Relaxed structures: Fm-3m Fe3Al(110) on Im-3m Fe(110)

1 cell of Fe3Al(110) on 4 of Fe(110), with [1-10] along [1-10]; the film is strained by −0.8% and −0.8% in the plane and +0.9% along its normal. The learned potential PET-MAD placed the film on the substrate, for up to three pairs of terminations. DFT then relaxed up to 6 Å on each side of the interface, with the rest of the substrate held and the rest of the film rigid, and the same atoms of each slab alone.

The interface (6 Al and 42 Fe atoms), relaxed in r2SCAN+rVV10:
48
Lattice="-3.2966 2.3311 0 -3.2966 -4.6621 0 0 0 35.84" pbc="T T F"
Fe -2.473 -3.497 6.751
Fe -3.297 -1.166 6.751
Fe -0.824 -1.166 6.751
Fe -1.648 1.165 6.751
Fe -4.121 -2.331 8.77
Fe -1.648 -2.331 8.77
Fe -2.473 0 8.77
Fe 0 0 8.77
Fe -2.473 -3.497 10.789
Fe -3.297 -1.166 10.789
Fe -0.824 -1.166 10.789
Fe -1.648 1.166 10.789
Fe -3.295 -4.661 12.804
Fe -4.12 -2.332 12.8
Fe -1.649 -2.333 12.804
Fe -2.472 0 12.799
Fe -4.941 -3.492 14.821
Fe -5.769 -1.166 14.816
Fe -3.3 -1.171 14.821
Fe -4.12 1.165 14.791
Fe -4.933 0.015 16.802
Fe -2.472 -0.001 16.832
Fe -3.307 2.315 16.802
Fe -4.12 -2.332 16.88
Al -5.767 -1.167 18.848
Fe -3.272 -1.135 18.798
Fe -1.669 1.131 18.798
Fe -4.119 1.163 18.903
Fe -6.585 -2.325 20.9
Fe -4.118 -2.334 20.891
Fe -4.949 -0.011 20.9
Al -2.47 -0.002 20.883
Al -5.767 -1.168 22.949
Fe -3.292 -1.165 22.931
Fe -4.118 1.163 22.94
Fe -1.648 1.161 22.931
Fe -4.119 -2.333 24.988
Fe -4.943 -0.002 24.988
Al -2.47 -0.002 24.988
Fe -3.295 2.329 24.988
Al -5.767 -1.168 27.04
Fe -3.295 -1.168 27.04
Fe -4.119 1.163 27.04
Fe -1.646 1.163 27.04
Fe -4.119 -2.333 29.091
Fe -4.943 -0.002 29.091
Al -2.47 -0.002 29.091
Fe -3.295 2.329 29.091

The strained slab of Fm-3m Fe3Al(110) alone (6 Al and 18 Fe atoms), relaxed in r2SCAN+rVV10:
24
Lattice="-3.2966 2.3311 0 -3.2966 -4.6621 0 0 0 24" pbc="T T F"
Al -2.475 -3.495 6.788
Fe -3.253 -1.098 6.799
Fe -1.697 1.102 6.798
Fe -0.824 -1.165 7.02
Fe -3.285 -4.644 8.91
Fe -4.121 -2.331 8.888
Fe -1.661 -2.348 8.91
Al -2.473 0.001 8.947
Fe -4.939 -3.489 10.968
Al -5.769 -1.166 10.964
Fe -3.302 -1.174 10.968
Fe -4.12 1.165 10.96
Fe -4.119 -2.333 13.026
Fe -4.943 -0.002 13.026
Al -2.47 -0.002 13.026
Fe -3.294 2.329 13.026
Al -5.767 -1.167 15.078
Fe -3.294 -1.167 15.078
Fe -4.119 1.164 15.078
Fe -1.646 1.164 15.078
Fe -4.119 -2.333 17.13
Fe -4.943 -0.002 17.13
Al -2.47 -0.002 17.13
Fe -3.294 2.329 17.13
